Relaxed structures: P4/mmm TiAlN2(110) [rock salt (100)] on Fm-3m Cu(111)

3 cells of TiAlN2(110) on 10 of Cu(111), with [001] along [1-21]; the film is strained by +3.9% and +1.8% in the plane and −1.3% along its normal. The learned potential PET-MAD placed the film on the substrate, for up to three pairs of terminations. DFT then relaxed up to 6 Å on each side of the interface, with the rest of the substrate held and the rest of the film rigid, and the same atoms of each slab alone.

The interface (18 Al, 60 Cu, 36 N and 18 Ti atoms), relaxed in r2SCAN+rVV10:
132
Lattice="0 4.3716 0 -12.6197 0 0 0 0 35.84" pbc="T T F"
Cu -11.357 0.724 6.535
Cu -8.833 0.724 6.535
Cu -6.309 0.724 6.535
Cu -3.785 0.724 6.535
Cu -1.261 0.724 6.535
Cu -10.095 2.909 6.535
Cu -7.571 2.909 6.535
Cu -5.047 2.909 6.535
Cu -2.523 2.909 6.535
Cu 0.001 2.909 6.535
Cu -10.096 1.452 8.562
Cu -7.572 1.452 8.562
Cu -5.048 1.452 8.562
Cu -2.524 1.452 8.562
Cu 0 1.452 8.562
Cu -11.358 3.638 8.562
Cu -8.834 3.638 8.562
Cu -6.31 3.638 8.562
Cu -3.786 3.638 8.562
Cu -1.262 3.638 8.562
Cu -12.615 0.002 10.595
Cu -10.091 0.002 10.595
Cu -7.567 0.002 10.595
Cu -5.043 0.002 10.595
Cu -2.519 0.002 10.595
Cu -11.353 2.188 10.595
Cu -8.829 2.188 10.595
Cu -6.305 2.188 10.595
Cu -3.781 2.188 10.595
Cu -1.257 2.188 10.595
Cu -6.32 0.743 12.634
Cu -3.763 0.741 12.636
Cu -11.352 0.76 12.615
Cu -10.076 2.928 12.635
Cu -5.041 2.947 12.612
Cu -0.009 2.929 12.634
Cu -8.817 0.708 12.656
Cu -1.269 0.709 12.658
Cu -7.579 2.897 12.655
Cu -2.506 2.896 12.657
Cu -10.057 1.456 14.639
Cu -5.04 1.494 14.588
Cu -0.026 1.46 14.636
Cu -3.752 3.646 14.641
Cu -11.351 3.688 14.591
Cu -6.33 3.65 14.633
Cu -7.598 1.41 14.77
Cu -2.489 1.411 14.784
Cu -8.802 3.592 14.781
Cu -1.283 3.594 14.776
Cu -5.043 0.038 16.523
Cu -11.349 2.225 16.5
Cu -6.294 2.217 16.622
Cu -3.8 2.216 16.644
Cu -12.594 0.03 16.653
Cu -10.109 0.029 16.666
Cu -7.522 0.011 16.966
Cu -2.558 0.011 16.978
Cu -8.899 2.199 16.987
Cu -1.176 2.2 16.98
Al -9.223 4.333 19.045
Al -5.016 4.329 18.98
Al -0.812 4.333 19.042
Ti -11.327 2.134 19.064
N -9.204 2.169 19.055
Ti -7.101 2.153 19.119
N -5.015 2.173 19.053
Ti -2.932 2.153 19.124
N -0.832 2.169 19.052
N -11.327 4.361 19.239
N -7.12 4.352 19.225
N -2.914 4.352 19.227
N -11.327 2.168 21.108
Ti -9.231 2.161 21.096
N -7.12 2.162 21.123
Ti -5.018 2.16 21.106
N -2.913 2.162 21.125
Ti -0.802 2.161 21.096
Al -11.327 4.342 21.141
Al -7.113 4.348 21.139
Al -2.92 4.348 21.14
N -9.221 4.348 21.167
N -5.017 4.348 21.173
N -0.813 4.348 21.167
Ti -11.327 2.162 23.149
N -9.223 2.163 23.161
Ti -7.114 2.162 23.15
N -5.017 2.163 23.171
Ti -2.919 2.162 23.15
N -0.811 2.163 23.161
N -11.327 4.348 23.173
Al -9.221 4.348 23.153
N -7.12 4.348 23.175
Al -5.017 4.347 23.157
N -2.914 4.348 23.175
Al -0.812 4.348 23.153
N -11.328 2.162 25.188
Ti -9.224 2.161 25.204
N -7.121 2.162 25.188
Ti -5.017 2.161 25.204
N -2.915 2.162 25.188
Ti -0.81 2.161 25.204
Al -11.324 4.349 25.183
N -9.224 4.35 25.193
Al -7.118 4.349 25.183
N -5.017 4.35 25.193
Al -2.911 4.349 25.183
N -0.811 4.35 25.193
Ti -11.328 2.16 27.204
N -9.225 2.161 27.248
Ti -7.122 2.16 27.204
N -5.019 2.161 27.248
Ti -2.915 2.16 27.204
N -0.812 2.161 27.248
N -11.328 4.348 27.188
Al -9.222 4.348 27.208
N -7.122 4.348 27.188
Al -5.015 4.348 27.208
N -2.915 4.348 27.188
Al -0.808 4.348 27.208
Ti -9.223 2.162 29.184
Ti -5.017 2.162 29.184
Ti -0.81 2.162 29.184
Al -11.324 4.347 29.169
N -9.226 4.348 29.188
Al -7.117 4.347 29.169
N -5.019 4.348 29.188
Al -2.911 4.347 29.169
N -0.813 4.348 29.188
N -11.328 2.161 29.374
N -7.121 2.161 29.374
N -2.914 2.161 29.374

The strained slab of P4/mmm TiAlN2(110) [rock salt (100)] alone (18 Al, 36 N and 18 Ti atoms), relaxed in r2SCAN+rVV10:
72
Lattice="0 4.3716 0 -12.6197 0 0 0 0 24" pbc="T T F"
N -9.222 2.144 6.771
N -5.015 2.143 6.771
N -0.809 2.16 6.771
Ti -11.325 2.162 6.981
Ti -7.118 2.164 6.981
Ti -2.912 2.162 6.981
N -11.325 4.346 6.983
N -7.118 4.345 6.983
N -2.912 4.346 6.983
Al -0.808 4.349 6.999
Al -9.222 4.37 6.999
Al -5.015 4.37 6.999
N -11.325 2.163 8.922
Ti -9.222 2.164 8.926
N -7.119 2.164 8.922
Ti -5.015 2.164 8.926
N -2.912 2.163 8.922
Ti -0.809 2.162 8.926
Al -11.325 4.346 8.956
N -9.222 4.348 8.972
Al -7.118 4.345 8.956
N -5.015 4.348 8.972
Al -2.912 4.346 8.956
N -0.809 4.347 8.972
Ti -11.325 2.162 10.939
Ti -7.119 2.162 10.939
Ti -2.912 2.162 10.939
N -9.222 2.162 10.982
N -5.016 2.162 10.982
N -0.809 2.163 10.982
N -11.325 4.348 10.976
Al -9.221 4.348 10.983
N -7.119 4.348 10.976
Al -5.015 4.348 10.983
N -2.912 4.348 10.976
Al -0.808 4.346 10.983
N -11.326 2.162 13.005
Ti -9.222 2.161 13.02
N -7.12 2.162 13.005
Ti -5.015 2.161 13.02
N -2.913 2.162 13.005
Ti -0.809 2.161 13.02
Al -11.323 4.348 12.999
N -9.222 4.349 13.009
Al -7.116 4.348 12.999
N -5.016 4.349 13.009
Al -2.91 4.348 12.999
N -0.809 4.349 13.009
Ti -11.327 2.16 15.02
Ti -7.12 2.16 15.02
Ti -2.914 2.16 15.02
N -11.327 4.348 15.004
Al -9.22 4.348 15.024
N -7.12 4.348 15.004
Al -5.013 4.348 15.024
N -2.914 4.348 15.004
Al -0.807 4.348 15.024
N -9.223 2.161 15.064
N -5.017 2.161 15.064
N -0.81 2.161 15.064
Ti -9.222 2.162 17
Ti -5.015 2.162 17
Ti -0.809 2.162 17
Al -11.322 4.347 16.985
N -9.224 4.348 17.004
Al -7.116 4.347 16.985
N -5.018 4.348 17.004
Al -2.909 4.347 16.985
N -0.811 4.348 17.004
N -11.326 2.161 17.191
N -7.119 2.161 17.191
N -2.913 2.161 17.191
